Relaxed crystal structures

BaSO4 (P6222), relaxed in r2SCAN:
{"group": "P6_222", "cell": {"a": 7.686, "c": 6.847}, "sites": [["Ba", "3c", 0.5, 0, 0], ["S", "3d", 0.5, 0, 0.5], ["O", "12k", 0.4531, 0.1264, 0.3721]]}

BaSO4 (Cmcm), relaxed in r2SCAN:
{"group": "Cmcm", "cell": {"a": 5.441, "b": 8.049, "c": 8.981}, "sites": [["Ba", "4a", 0, 0, 0], ["S", "4c", 0, 0.4199, 0.25], ["O", "8f", 0, 0.3199, 0.1117], ["O", "8g", 0.2226, 0.5256, 0.25]]}

BaSO4 (P-43m), relaxed in r2SCAN:
{"group": "P-43m", "cell": {"a": 4.649}, "sites": [["Ba", "1a", 0, 0, 0], ["S", "1b", 0.5, 0.5, 0.5], ["O", "4e", 0.3169, 0.3169, 0.3169]]}

BaSO4 (Pm), relaxed in r2SCAN:
{"group": "Pm", "cell": {"a": 5.065, "b": 5.338, "c": 7.17, "beta": 84.44}, "sites": [["Ba", "1a", 0, 0, 0.965], ["Ba", "1b", 0.2765, 0.5, 0.503], ["S", "1a", 0.8362, 0, 0.4785], ["S", "1b", 0.5098, 0.5, 0.9521], ["O", "2c", -0.1308, 0.227, 0.3497], ["O", "1a", 0.0949, 0, 0.5809], ["O", "2c", 0.4868, 0.2706, 0.8451], ["O", "1b", 0.8077, 0.5, 0.0108], ["O", "1b", 0.982, 0.5, 0.8353], ["O", "1b", 0.3542, 0.5, 0.132]]}

BaSO4 (I-4), relaxed in r2SCAN:
{"group": "I-4", "cell": {"a": 6.359, "c": 4.266}, "sites": [["Ba", "2a", 0, 0, 0], ["S", "2c", 0, 0.5, 0.25], ["O", "8g", 0.1712, 0.4096, 0.0565]]}

BaSO4 (P42/mcm), relaxed in r2SCAN:
{"group": "P4_2/mcm", "cell": {"a": 4.596, "c": 9.636}, "sites": [["Ba", "2a", 0, 0, 0], ["S", "2d", 0.5, 0.5, 0.25], ["O", "8o", 0.3152, 0.3152, 0.1613]]}
